Relaxed structures: In0.625Al0.1875Ga0.1875As/In0.4375Al0.375Ga0.1875As0.5P0.5 on InP(001)

Each layer is strained to the substrate's lattice, and an alloy is one quasirandom cell.

Bulk In0.4375Al0.375Ga0.1875As0.5P0.5, strained in its (001) plane (6 Al, 8 As, 3 Ga, 7 In and 8 P atoms), relaxed in r2SCAN+rVV10:
32
Lattice="8.3226 0 0 0 8.3226 0 0 0 11.169" pbc="T T T"
Al 4.217 0.012 0.569
In 4.26 4.148 0.625
Al 8.268 8.282 0.625
Al 8.223 4.205 0.673
As 2.095 8.303 1.833
As 1.986 4.183 1.947
As 6.229 8.319 2.043
P 6.341 4.171 2.145
In 2.04 2.045 3.426
Ga 6.273 2.106 3.392
Al 6.227 6.219 3.454
In 2.098 6.279 3.488
As 4.273 2.099 4.792
P 4.277 6.221 4.823
As 8.197 1.987 4.909
As 8.211 6.333 4.937
In 4.268 8.294 6.305
Al 8.219 0.014 6.364
In 8.277 4.142 6.408
In 4.217 4.185 6.362
As 1.996 0.087 7.669
P 2.1 4.073 7.795
P 6.338 8.31 7.82
P 6.23 4.172 7.926
Ga 2.101 2.093 9.119
Ga 6.225 2.053 9.099
Al 6.264 6.266 9.135
In 2.048 6.233 9.166
P 4.185 1.987 10.376
P 4.282 6.34 10.442
As 8.297 2.093 10.488
P 8.188 6.231 10.548

A superlattice of the two layers (15 Al, 38 As, 8 Ga, 25 In and 10 P atoms), relaxed in r2SCAN:
96
Lattice="8.3226 0 0 0 8.3226 0 0 0 34.6413" pbc="T T T"
Ga 4.227 4.226 0.696
Al 4.236 8.26 0.685
In 8.279 4.191 0.774
In 8.261 8.304 0.806
As 2.225 0.005 2.093
As 2.217 4.164 2.106
As 6.118 4.27 2.265
As 6.097 8.215 2.279
In 2.199 2.082 3.699
In 6.164 2.086 3.713
In 2.169 6.249 3.677
Al 6.166 6.24 3.732
As 8.241 6.244 5.037
As 0.013 2.08 5.144
As 4.253 6.25 5.288
As 4.19 2.083 5.414
Ga 4.192 4.204 6.697
In 8.293 4.198 6.669
Al 4.189 8.291 6.704
In 8.288 8.288 6.676
As 2.185 4.174 8.084
As 2.184 8.315 8.088
As 6.136 4.257 8.192
As 6.129 8.226 8.198
In 2.174 2.086 9.664
In 6.166 2.083 9.665
In 2.154 6.241 9.661
Ga 6.158 6.238 9.661
As 8.221 6.231 10.983
As 0.002 2.092 11.102
As 4.251 6.247 11.253
As 4.18 2.082 11.372
In 8.285 4.202 12.621
In 8.289 8.283 12.587
Ga 4.191 4.199 12.679
Al 4.186 8.294 12.679
As 2.144 8.299 14.044
As 2.158 4.183 14.064
As 6.169 8.22 14.126
As 6.156 4.259 14.162
In 2.079 2.074 15.619
In 6.233 2.064 15.599
Al 6.222 6.256 15.6
In 2.082 6.247 15.658
As 8.184 6.228 17.101
As 4.282 6.328 17.086
As 4.174 1.995 17.173
As 8.294 2.092 17.205
Al 8.221 4.189 18.541
Al 4.214 8.301 18.531
Al 8.261 8.293 18.489
In 4.247 4.184 18.597
As 2.069 8.277 19.746
As 1.953 4.194 19.871
As 6.25 8.297 19.958
P 6.364 4.177 20.056
In 2.031 2.036 21.324
Ga 6.283 2.1 21.299
Al 6.243 6.21 21.378
In 2.074 6.276 21.422
As 4.271 2.095 22.688
P 4.276 6.216 22.728
As 8.198 1.982 22.823
As 8.203 6.328 22.877
In 4.269 8.291 24.211
Al 8.217 0.014 24.281
In 8.276 4.132 24.326
In 4.218 4.18 24.271
As 1.992 0.084 25.575
P 2.099 4.072 25.707
P 6.339 8.308 25.73
P 6.23 4.17 25.841
Ga 6.229 2.049 27.01
Ga 2.093 2.089 27.024
Al 6.268 6.268 27.049
In 2.037 6.234 27.078
P 4.181 1.978 28.26
P 4.278 6.348 28.335
As 8.295 2.092 28.412
P 8.184 6.233 28.482
Al 4.211 0.018 29.63
In 4.256 4.141 29.653
Al 8.265 8.288 29.733
Al 8.214 4.199 29.777
As 2.113 8.32 30.921
As 2.016 4.17 31.003
As 6.198 0.009 31.125
P 6.292 4.164 31.212
In 2.112 2.063 32.525
Ga 6.225 2.114 32.491
Al 6.181 6.216 32.505
In 2.17 6.265 32.53
As 8.228 6.262 33.846
As 8.213 2.073 33.906
As 4.29 2.088 34.021
P 4.288 6.24 33.985
